Relaxed crystal structures

SrPtSi3 (Cmmm), relaxed in r2SCAN:
{"group": "Cmmm", "cell": {"a": 4.16, "b": 21.948, "c": 4.317}, "sites": [["Sr", "4j", 0, 0.332, 0.5], ["Pt", "4i", 0, 0.1063, 0], ["Si", "4j", 0, 0.0528, 0.5], ["Si", "4i", 0, 0.2186, 0], ["Si", "4i", 0, 0.4473, 0]]}
